Relaxed structures from a DFT study of these cases:
- an O vacancy with added 2 H near the interface of orthorhombic Hf0.5Zr0.5O2(100) on amorphous SiO2
- an O vacancy near the interface of orthorhombic Hf0.5Zr0.5O2(100) on amorphous SiO2

They can include metastable forms and reference structures, such as a clean host or a free molecule. Learned potentials proposed many of the starting structures, and made any amorphous part.

A periodic cell (H2Hf25O173Si37Zr25), relaxed in r2SCAN:
262
Lattice="11.3069 0 0 0.0483 11.343 0 0 0 25.8547" pbc="T T T"
O 11.18 10.277 0.028
O 6.73 1.07 0.151
O 2.865 6.006 0.169
O 4.935 7.655 0.223
O 7.259 8.84 0.24
O 9.307 1.884 0.272
O 0.333 6.778 0.31
O 4.879 4.119 0.388
O 2.442 10.922 0.356
Zr 2.422 1.846 0.94
Zr 9.111 4.122 0.936
Hf 1.086 4.97 0.933
Hf 3.554 9.31 1.055
Zr 11.298 8.609 1.178
Hf 5.913 2.782 1.348
Zr 4.648 5.841 1.288
Zr 6.838 10.694 1.259
Hf 10.466 0.618 1.429
Hf 8.234 7.405 1.39
O 8.803 10.745 1.729
O 4.257 1.596 1.754
O 10.915 3.688 1.815
O 6.599 6.206 1.846
O 1.862 8.448 1.875
O 0.944 1.098 2.447
O 7.694 3.324 2.417
O 2.032 3.425 2.424
O 5.323 10.087 2.382
O 9.919 7.931 2.549
O 8.902 5.616 2.574
O 6.487 1.027 2.74
O 3.226 5.597 2.669
O 4.164 7.929 2.654
O 11.043 10.241 2.682
O 0.711 6.127 2.926
O 7.494 8.69 2.949
O 5.298 4.037 2.989
O 3.015 10.73 2.992
O 9.793 1.627 3.1
Zr 4.596 0.513 3.604
Zr 0.271 2.864 3.61
Zr 7.07 5.125 3.642
Zr 2.431 7.336 3.616
Zr 9.279 9.706 3.717
Hf 5.663 8.599 3.947
Hf 7.957 1.824 4.013
Hf 3.441 4.091 4.017
Hf 10.319 6.309 4.006
Hf 1.267 10.897 3.969
O 3.509 2.006 4.433
O 10.344 4.252 4.506
O 5.837 6.543 4.457
O 1.267 8.811 4.502
O 8.114 11.116 4.518
O 0.518 1.295 5.017
O 9.591 8.105 5.049
O 5.085 10.346 5
O 7.31 3.571 5.054
O 2.763 5.827 5.126
O 1.69 3.571 5.227
O 8.484 5.845 5.216
O 6.206 1.308 5.339
O 3.957 8.087 5.257
O 10.731 10.397 5.281
O 4.708 4.274 5.702
O 0.201 6.541 5.709
O 6.991 8.826 5.655
O 2.509 11.108 5.668
O 9.185 2.034 5.752
Zr 2.324 1.816 6.279
Zr 9.121 4.1 6.298
Zr 4.596 6.36 6.279
Zr 0.091 8.65 6.275
Zr 6.875 10.902 6.287
Hf 10.379 0.654 6.614
Hf 8.153 7.45 6.583
Hf 3.67 9.7 6.585
Hf 5.879 2.896 6.661
Hf 1.381 5.156 6.656
O 6.452 6.281 7.107
O 4.157 1.78 7.163
O 10.964 4.007 7.162
O 1.93 8.602 7.159
O 8.701 10.861 7.184
O 0.839 1.156 7.583
O 9.916 7.98 7.648
O 5.417 10.242 7.608
O 7.643 3.454 7.722
O 3.159 5.691 7.695
O 8.801 5.717 7.845
O 2.009 3.429 7.932
O 4.287 8.006 7.868
O 11.065 10.239 7.862
O 6.525 1.183 8.004
O 0.769 6.315 8.343
O 7.554 8.604 8.317
O 3.075 10.876 8.277
O 9.779 1.787 8.425
O 5.264 4.02 8.397
Zr 0.189 2.918 8.948
Zr 6.96 5.252 8.914
Zr 2.521 7.469 8.887
Zr 9.26 9.781 8.91
Zr 4.719 0.671 8.966
Hf 10.227 6.455 9.19
Hf 1.274 10.864 9.162
Hf 3.453 4.112 9.327
Hf 5.751 8.721 9.25
Hf 7.938 1.956 9.366
O 5.705 6.641 9.69
O 10.328 4.401 9.828
O 1.307 8.829 9.779
O 3.603 2.106 9.947
O 8.345 11.315 9.998
O 0.681 1.246 10.087
O 5.263 10.479 10.157
O 2.741 5.874 10.271
O 9.641 8.195 10.252
O 7.309 3.74 10.414
O 8.425 6.02 10.408
O 10.769 10.411 10.431
O 1.614 3.595 10.61
O 3.886 8.248 10.573
O 6.203 1.487 10.659
O 7.045 8.973 10.933
O 2.676 11.083 10.871
O 0.05 6.59 11.027
O 4.679 4.348 11.06
O 9.176 2.256 11.153
Zr 2.232 1.643 11.466
Zr 9.05 4.316 11.508
Zr 4.472 6.438 11.472
Zr 0.127 8.681 11.525
Hf 9.954 0.441 11.701
Zr 6.701 10.987 11.693
Hf 8.226 7.594 11.839
Hf 1.251 5.282 11.86
Hf 5.903 3.078 12.13
H 1.417 9.883 12.101
O 6.403 6.419 12.172
H 1.913 7.993 12.214
Hf 3.258 9.545 12.199
O 10.872 4.021 12.524
O 0.303 1.506 12.562
O 8.387 11.22 12.621
O 3.011 5.834 12.86
O 9.86 8.23 12.904
O 8.787 5.844 13.016
O 5.029 10.447 12.997
O 3.37 1.093 13.052
O 10.809 10.45 13.078
O 6.012 1.293 13.158
O 7.447 3.845 13.245
O 4.605 7.764 13.197
O 1.883 3.341 13.276
Si 0.286 2.874 13.394
O 7.269 8.361 13.528
O 4.528 3.472 13.592
Si 6.103 7.292 13.585
Si 4.704 0.537 13.778
O 0.793 5.926 13.768
Si 10.262 9.315 14.074
O 2.66 9.776 14.102
Si 7.813 5.19 14.162
Si 3.152 3.516 14.397
Si 2.27 6.124 14.351
O 6.502 6.08 14.634
O 11.032 2.662 14.847
O 0.284 8.7 14.759
O 2.865 4.886 15.204
O 2.516 7.435 15.234
Si 1.846 8.912 15.17
O 9.149 9.58 15.204
O 4.703 0.642 15.415
O 2.837 2.363 15.496
O 8.682 4.983 15.506
O 0.336 0.267 15.971
Si 11.045 1.748 16.177
Si 4.073 1.813 16.379
O 5.044 3.124 16.55
O 9.529 7.332 16.495
O 9.49 1.563 16.575
Si 9.203 8.913 16.69
O 1.767 9.546 16.675
Si 9.401 5.744 16.754
O 10.792 4.975 17.066
Si 0.539 10.486 17.151
O 0.531 2.599 17.301
O 7.486 3.051 17.329
O 10.455 9.662 17.421
O 7.784 9.11 17.486
Si 6.025 3.552 17.764
O 3.65 1.375 17.888
Si 8.683 2.13 17.851
Si 11.072 3.766 18.125
O 8.622 5.545 18.14
O 6.084 5.127 18.174
O 0.861 11.317 18.504
O 8.068 0.882 18.659
O 9.724 3.042 18.707
Si 7.066 8.88 18.947
Si 7.325 5.775 19.037
O 5.555 2.708 19.059
O 5.451 9.03 19.202
O 0.651 4.281 19.346
Si 4.239 1.818 19.353
O 7.3 7.345 19.351
O 1.233 6.87 19.678
Si 8.433 0.039 19.985
O 7.774 9.932 19.954
Si 0.306 10.931 19.975
O 4.696 0.502 20.147
O 0.541 9.353 20.069
O 10.057 11.223 20.096
O 3.283 2.64 20.391
O 7.472 5.013 20.448
Si 1.143 5.404 20.366
O 3.063 8.684 20.391
Si 1.526 8.203 20.56
Si 4.664 8.757 20.616
O 2.623 5.088 20.899
O 0.984 0.427 21.129
O 7.971 0.897 21.247
O 5.069 4.354 21.193
Si 3.558 3.896 21.416
O 5.173 7.407 21.356
Si 4.672 0.13 21.728
Si 6.565 4.589 21.713
O 0.178 5.487 21.67
O 5.022 9.897 21.714
O 1.065 7.912 22.089
O 7.176 3.227 22.302
O 3.25 0.417 22.376
Si 7.225 1.631 22.44
Si 1.678 0.65 22.555
O 5.747 0.997 22.565
O 6.486 5.744 22.849
Si 0.448 6.596 22.829
Si 5.454 6.996 22.902
O 3.364 3.67 23.014
O 1.381 2.132 23.137
O 4.079 6.66 23.664
O 10.393 6.766 23.673
O 6.167 8.2 23.743
O 1.209 10.919 23.664
O 8.097 1.368 23.784
O 1.606 6.19 23.865
Si 2.497 2.849 24.116
Si 2.814 6.938 24.67
O 3.301 1.732 24.946
O 2.645 8.47 25.156
Si 5.874 8.675 25.243
Si 7.929 1.901 25.275
Si 10.185 6.446 25.264
Si 1.131 11.105 25.252
O 1.865 3.587 25.47
O 10.68 4.795 25.508
O 7.439 3.406 25.624
O 5.204 10.105 25.613
O 0.589 1.232 25.773
O 8.637 5.903 25.809
O 9.683 7.994 25.847

A periodic cell (H2Hf25O173Si37Zr25, charge +2), relaxed in r2SCAN:
262
Lattice="11.3069 0 0 0.0483 11.343 0 0 0 25.8547" pbc="T T T"
O 11.18 10.277 0.025
O 6.723 1.066 0.157
O 2.864 6.006 0.157
O 4.934 7.65 0.213
O 9.297 1.879 0.285
O 0.325 6.771 0.315
O 7.252 8.832 0.25
O 4.86 4.099 0.407
O 2.44 10.915 0.367
Zr 2.427 1.838 0.932
Zr 9.108 4.115 0.927
Hf 1.082 4.961 0.909
Hf 3.545 9.283 1.024
Zr 11.288 8.606 1.168
Zr 4.639 5.837 1.27
Zr 6.826 10.689 1.257
Hf 10.466 0.606 1.42
Hf 5.913 2.769 1.353
Hf 8.227 7.395 1.388
O 8.794 10.728 1.741
O 4.253 1.585 1.78
O 10.913 3.686 1.82
O 6.589 6.189 1.852
O 1.854 8.444 1.88
O 7.692 3.32 2.428
O 2.033 3.412 2.438
O 5.328 10.09 2.413
O 0.936 1.089 2.457
O 8.895 5.607 2.582
O 9.912 7.925 2.551
O 6.493 1.021 2.743
O 3.228 5.589 2.666
O 4.163 7.924 2.652
O 11.042 10.23 2.681
O 0.709 6.122 2.941
O 5.295 4.01 3.017
O 7.485 8.66 2.977
O 3.013 10.726 3.043
O 9.789 1.612 3.11
Zr 4.601 0.507 3.605
Zr 0.267 2.851 3.596
Zr 7.057 5.112 3.633
Zr 2.42 7.327 3.596
Zr 9.265 9.698 3.699
Hf 7.954 1.815 4.003
Hf 3.43 4.076 4.004
Hf 10.308 6.3 3.995
Hf 5.645 8.592 3.951
Hf 1.258 10.884 3.97
O 3.496 1.981 4.471
O 10.334 4.238 4.518
O 5.821 6.53 4.474
O 1.247 8.792 4.509
O 8.091 11.099 4.535
O 0.512 1.282 5.034
O 7.302 3.556 5.065
O 2.756 5.813 5.124
O 9.574 8.092 5.056
O 5.066 10.34 5.051
O 1.678 3.555 5.235
O 8.467 5.832 5.225
O 6.176 1.299 5.337
O 3.943 8.085 5.272
O 10.706 10.384 5.269
O 4.686 4.25 5.725
O 0.178 6.519 5.728
O 6.96 8.813 5.694
O 2.469 11.074 5.737
O 9.168 2.017 5.766
Zr 0.076 8.629 6.25
Zr 2.319 1.798 6.271
Zr 9.117 4.086 6.277
Zr 4.584 6.342 6.261
Zr 6.854 10.893 6.272
Hf 10.374 0.632 6.585
Hf 5.873 2.882 6.648
Hf 1.37 5.133 6.635
Hf 8.132 7.427 6.574
Hf 3.66 9.678 6.612
O 6.44 6.237 7.122
O 4.145 1.751 7.221
O 10.952 3.979 7.182
O 1.926 8.566 7.155
O 8.679 10.842 7.184
O 0.822 1.132 7.603
O 7.633 3.448 7.732
O 3.151 5.654 7.695
O 9.886 7.967 7.658
O 5.419 10.239 7.709
O 11.039 10.212 7.826
O 1.997 3.389 7.938
O 8.807 5.695 7.863
O 4.283 7.987 7.889
O 6.537 1.166 7.987
O 9.767 1.767 8.44
O 5.264 3.973 8.431
O 0.759 6.277 8.353
O 7.513 8.559 8.359
O 3.074 10.825 8.39
Zr 0.172 2.89 8.932
Zr 6.961 5.243 8.899
Zr 2.501 7.427 8.859
Zr 9.202 9.755 8.864
Zr 4.755 0.638 8.966
Hf 1.217 10.85 9.104
Hf 10.225 6.452 9.182
Hf 7.929 1.952 9.336
Hf 3.45 4.031 9.299
Hf 5.702 8.721 9.3
O 5.692 6.635 9.706
O 1.231 8.786 9.697
O 10.397 4.422 9.894
O 3.538 1.967 9.999
O 8.284 11.3 9.991
O 0.636 1.214 10.116
O 2.733 5.795 10.246
O 9.651 8.183 10.27
O 10.702 10.416 10.349
O 7.31 3.728 10.424
O 8.436 6.01 10.418
O 5.065 10.453 10.367
O 6.197 1.465 10.637
O 1.61 3.525 10.61
O 3.847 8.189 10.593
O 7.033 8.985 10.956
O 9.185 2.25 11.149
O 4.654 4.307 11.063
O 0.124 6.642 11.07
O 2.223 10.82 11.129
Zr 4.487 6.385 11.443
Zr 0.116 8.775 11.407
Zr 2.189 1.543 11.508
Zr 9.042 4.313 11.513
Hf 10.011 0.47 11.657
Hf 1.243 5.197 11.725
Zr 6.795 10.999 11.694
Hf 8.245 7.589 11.849
Hf 5.927 3.06 12.103
O 6.415 6.39 12.162
H 1.908 8.386 12.215
Hf 3.519 9.618 12.18
O 0.285 1.52 12.619
O 10.891 4.058 12.561
O 8.516 11.14 12.619
O 2.852 5.933 12.8
O 3.511 0.96 12.937
O 9.924 8.209 12.887
O 11.026 10.353 12.922
O 8.813 5.842 13.027
O 5.228 10.397 13.133
O 6.115 1.295 13.154
O 7.471 3.838 13.227
O 4.621 7.724 13.184
O 1.894 3.354 13.278
Si 0.288 2.899 13.435
O 7.303 8.308 13.543
O 4.535 3.451 13.558
Si 6.124 7.251 13.584
Si 4.829 0.526 13.805
O 0.779 5.967 13.91
Si 10.366 9.322 14.011
O 2.7 9.839 13.999
Si 7.828 5.169 14.168
H 11.325 6.43 14.28
Si 3.181 3.523 14.386
Si 2.361 6.197 14.361
O 6.498 6.034 14.627
O 0.369 8.671 14.717
O 11.039 2.719 14.886
Si 1.923 8.995 15.112
O 9.265 9.628 15.141
O 2.934 4.931 15.151
O 2.604 7.513 15.202
O 4.75 0.699 15.419
O 2.85 2.372 15.466
O 8.719 4.984 15.494
O 0.334 0.309 15.96
Si 11.035 1.78 16.21
Si 4.089 1.859 16.386
O 9.567 7.346 16.393
O 5.027 3.193 16.53
O 9.48 1.593 16.592
Si 9.263 8.937 16.637
O 1.846 9.637 16.596
Si 9.41 5.771 16.751
O 10.811 5.014 17.054
Si 0.592 10.521 17.132
O 0.53 2.625 17.326
O 7.473 3.112 17.295
O 7.848 9.126 17.439
O 10.537 9.644 17.369
Si 6.018 3.617 17.751
O 3.651 1.417 17.877
Si 8.66 2.193 17.852
Si 11.075 3.808 18.136
O 8.624 5.607 18.122
O 6.086 5.191 18.152
O 0.939 11.313 18.491
O 8.02 0.972 18.675
O 9.707 3.114 18.694
Si 7.099 8.922 18.908
O 5.543 2.765 19.035
Si 7.326 5.827 19.031
O 5.479 9.06 19.163
Si 4.242 1.859 19.349
O 0.666 4.323 19.341
O 7.33 7.395 19.338
O 1.263 6.903 19.675
O 7.803 9.981 19.901
Si 8.452 0.09 19.958
Si 0.327 10.953 19.954
O 10.083 11.291 19.963
O 4.713 0.539 20.121
O 0.535 9.373 20.081
O 3.28 2.666 20.388
O 7.469 5.046 20.427
Si 1.159 5.44 20.369
O 3.079 8.731 20.37
Si 1.546 8.236 20.562
Si 4.687 8.789 20.582
O 2.63 5.111 20.919
O 0.974 0.442 21.13
O 5.079 4.358 21.196
O 8.038 0.896 21.269
O 5.18 7.434 21.331
Si 3.565 3.915 21.423
Si 4.693 0.155 21.701
Si 6.578 4.607 21.702
O 0.173 5.523 21.655
O 5.059 9.927 21.678
O 1.096 7.931 22.094
O 7.215 3.249 22.276
O 3.265 0.425 22.353
Si 7.252 1.652 22.425
Si 1.693 0.651 22.546
O 5.766 1.032 22.531
O 6.49 5.766 22.833
Si 0.45 6.62 22.821
Si 5.456 7.016 22.875
O 3.375 3.678 23.022
O 1.395 2.128 23.142
O 4.079 6.678 23.643
O 10.397 6.783 23.673
O 6.164 8.216 23.732
O 1.234 10.918 23.663
O 8.095 1.384 23.787
O 1.598 6.19 23.863
Si 2.509 2.848 24.112
Si 2.814 6.933 24.649
O 3.311 1.732 24.954
O 2.64 8.464 25.156
Si 5.877 8.673 25.234
Si 1.136 11.102 25.246
Si 7.922 1.899 25.278
Si 10.18 6.444 25.255
O 1.869 3.58 25.472
O 10.675 4.789 25.502
O 7.429 3.402 25.64
O 5.204 10.099 25.627
O 0.592 1.227 25.78
O 8.634 5.898 25.812
O 9.675 7.99 25.851

A periodic cell (H2Hf25O173Si37Zr25), relaxed in r2SCAN:
262
Lattice="11.3069 0 0 0.0483 11.343 0 0 0 25.8547" pbc="T T T"
O 9.688 7.987 0.004
O 11.193 10.26 0.023
O 6.729 1.062 0.155
O 2.879 6 0.153
O 4.942 7.644 0.225
O 7.263 8.833 0.248
O 9.307 1.875 0.281
O 0.35 6.779 0.307
O 4.876 4.108 0.387
O 2.449 10.914 0.37
Zr 9.114 4.119 0.939
Zr 2.418 1.835 0.952
Hf 1.097 4.976 0.953
Hf 3.557 9.296 1.07
Zr 11.3 8.601 1.189
Zr 4.646 5.828 1.292
Zr 6.833 10.688 1.275
Hf 10.467 0.601 1.431
Hf 5.908 2.773 1.353
Hf 8.231 7.394 1.396
O 8.8 10.73 1.734
O 4.25 1.59 1.775
O 10.918 3.682 1.82
O 6.598 6.188 1.844
O 1.868 8.435 1.875
O 7.688 3.313 2.415
O 2.026 3.402 2.44
O 5.325 10.077 2.413
O 0.941 1.081 2.452
O 3.194 5.577 2.646
O 8.901 5.601 2.571
O 9.914 7.922 2.556
O 6.484 1.018 2.735
O 4.166 7.908 2.666
O 11.042 10.229 2.681
O 0.698 6.118 2.922
O 5.282 4.034 2.988
O 7.487 8.663 2.967
O 3.018 10.716 3.021
O 9.789 1.613 3.099
Zr 4.603 0.509 3.625
Zr 0.26 2.846 3.613
Zr 7.064 5.111 3.642
Zr 2.43 7.319 3.628
Zr 9.272 9.691 3.724
Hf 7.95 1.812 4.013
Hf 3.424 4.079 4.015
Hf 10.307 6.3 4.01
Hf 5.654 8.584 3.974
Hf 1.267 10.875 3.982
O 3.497 1.988 4.459
O 10.333 4.236 4.516
O 5.825 6.521 4.464
O 1.253 8.787 4.492
O 8.091 11.098 4.521
O 0.512 1.275 5.022
O 7.293 3.552 5.04
O 5.067 10.336 5.048
O 2.755 5.807 5.115
O 9.574 8.086 5.057
O 1.67 3.554 5.23
O 8.464 5.833 5.208
O 6.167 1.293 5.312
O 3.958 8.072 5.28
O 10.723 10.367 5.261
O 9.168 2.016 5.748
O 4.682 4.252 5.708
O 0.188 6.514 5.701
O 6.958 8.803 5.687
O 2.484 11.076 5.715
Zr 2.3 1.804 6.298
Zr 9.098 4.094 6.288
Zr 4.608 6.332 6.3
Zr 0.082 8.618 6.272
Zr 6.845 10.902 6.294
Hf 10.367 0.621 6.591
Hf 8.128 7.422 6.603
Hf 3.664 9.678 6.628
Hf 5.833 2.866 6.656
Hf 1.37 5.124 6.66
O 6.465 6.22 7.127
O 1.94 8.577 7.126
O 8.682 10.801 7.142
O 4.128 1.724 7.211
O 10.924 3.978 7.199
O 0.826 1.115 7.587
O 7.583 3.437 7.669
O 3.146 5.652 7.665
O 9.885 7.992 7.654
O 5.43 10.218 7.71
O 8.877 5.701 7.828
O 11.046 10.21 7.819
O 1.948 3.398 7.942
O 4.282 7.974 7.886
O 6.545 1.158 7.958
O 0.753 6.357 8.285
O 9.757 1.646 8.393
O 5.234 3.926 8.427
O 7.516 8.557 8.356
O 3.084 10.812 8.378
Zr 7.063 5.14 8.936
Zr 2.498 7.421 8.865
Zr 9.196 9.788 8.874
Zr 4.793 0.611 8.981
Zr 0.018 2.904 8.973
Hf 1.225 10.879 9.091
Hf 10.248 6.516 9.203
Hf 3.424 3.974 9.309
Hf 5.715 8.65 9.319
Hf 7.956 2.04 9.36
O 5.696 6.593 9.711
O 1.253 8.825 9.666
O 3.535 1.901 9.975
O 8.3 11.299 10.013
O 0.629 1.227 10.106
O 10.809 4.643 10.092
O 2.692 5.763 10.185
O 9.648 8.229 10.274
O 10.718 10.439 10.334
O 8.452 6.043 10.37
O 5.038 10.405 10.379
O 6.186 1.414 10.634
O 7.09 3.725 10.559
O 3.821 8.149 10.584
O 1.679 3.456 10.65
O 7.029 8.973 10.952
O 9.228 2.225 11.112
O 4.554 4.26 11.103
O 0.201 6.807 11.053
O 2.206 10.804 11.142
Zr 9.015 4.247 11.377
Zr 4.457 6.323 11.424
Zr 0.166 8.831 11.401
Zr 2.178 1.555 11.506
Hf 1.097 5.162 11.623
Hf 9.995 0.451 11.656
Zr 6.796 10.984 11.684
Hf 8.263 7.573 11.847
Hf 5.891 3.053 12.147
O 6.392 6.373 12.147
Hf 3.529 9.592 12.146
H 1.924 8.42 12.241
O 0.261 1.507 12.622
O 10.841 4.033 12.586
O 8.508 11.131 12.639
O 2.767 5.926 12.735
O 3.525 1.016 12.937
O 9.934 8.231 12.883
O 11.026 10.383 12.939
O 8.79 5.87 12.991
O 5.207 10.397 13.131
O 6.13 1.278 13.179
O 4.598 7.703 13.169
O 1.862 3.323 13.293
O 7.45 3.822 13.255
Si 0.258 2.887 13.435
O 7.278 8.312 13.521
O 4.516 3.491 13.628
Si 6.108 7.24 13.554
Si 4.822 0.527 13.797
O 0.69 5.996 13.853
Si 10.353 9.343 14.001
O 2.71 9.868 13.995
Si 7.832 5.174 14.122
H 11.237 6.484 14.186
Si 2.279 6.206 14.278
Si 3.129 3.545 14.389
O 6.508 6.044 14.619
O 0.35 8.718 14.74
O 11.029 2.704 14.901
O 2.824 4.956 15.125
O 2.557 7.51 15.141
Si 1.923 9.009 15.082
O 9.254 9.638 15.145
O 4.73 0.707 15.42
O 2.828 2.405 15.502
O 8.727 5.001 15.466
O 0.347 0.307 15.972
Si 11.041 1.775 16.217
Si 4.081 1.874 16.376
O 9.575 7.353 16.405
O 5.031 3.198 16.543
O 9.491 1.575 16.624
Si 9.272 8.944 16.629
O 1.861 9.627 16.591
Si 9.407 5.771 16.723
O 10.804 5.013 17.057
Si 0.61 10.508 17.125
O 0.526 2.621 17.346
O 7.482 3.113 17.308
O 7.859 9.135 17.445
O 10.543 9.648 17.377
Si 6.022 3.618 17.752
O 3.66 1.427 17.881
Si 8.667 2.194 17.866
Si 11.073 3.815 18.137
O 8.619 5.609 18.101
O 6.083 5.193 18.158
O 0.956 11.3 18.492
O 8.021 0.979 18.697
O 9.707 3.122 18.711
Si 7.112 8.924 18.908
O 5.555 2.774 19.047
Si 7.332 5.828 19.019
O 5.492 9.067 19.173
Si 4.252 1.865 19.347
O 0.663 4.336 19.343
O 7.338 7.395 19.338
O 1.286 6.91 19.684
O 7.82 9.977 19.91
Si 8.463 0.089 19.968
Si 0.341 10.955 19.953
O 10.095 11.295 19.97
O 4.722 0.544 20.122
O 0.544 9.375 20.089
O 3.293 2.666 20.397
O 7.475 5.051 20.419
Si 1.169 5.445 20.374
O 3.094 8.742 20.387
Si 1.559 8.243 20.573
Si 4.703 8.797 20.594
O 2.638 5.106 20.919
O 0.984 0.444 21.133
O 5.085 4.362 21.211
O 8.045 0.883 21.285
O 5.196 7.444 21.34
Si 3.571 3.913 21.437
Si 4.699 0.166 21.703
Si 6.59 4.613 21.699
O 0.185 5.534 21.659
O 5.08 9.94 21.683
O 1.099 7.941 22.1
O 3.27 0.422 22.349
O 7.234 3.252 22.261
Si 7.262 1.657 22.433
O 5.768 1.051 22.529
Si 1.698 0.656 22.556
O 6.512 5.774 22.828
Si 0.465 6.626 22.833
Si 5.469 7.02 22.888
O 3.375 3.677 23.032
O 1.4 2.136 23.14
O 4.093 6.669 23.643
O 10.41 6.783 23.68
O 6.168 8.221 23.743
O 1.241 10.921 23.665
O 8.1 1.389 23.791
O 1.624 6.197 23.855
Si 2.508 2.85 24.133
Si 2.833 6.94 24.663
O 3.307 1.724 24.954
O 2.666 8.471 25.153
Si 7.929 1.898 25.289
Si 10.196 6.445 25.269
Si 5.878 8.673 25.253
Si 1.145 11.094 25.256
O 1.872 3.581 25.487
O 10.69 4.798 25.518
O 7.438 3.403 25.631
O 5.208 10.1 25.635
O 0.592 1.219 25.775
O 8.643 5.898 25.805
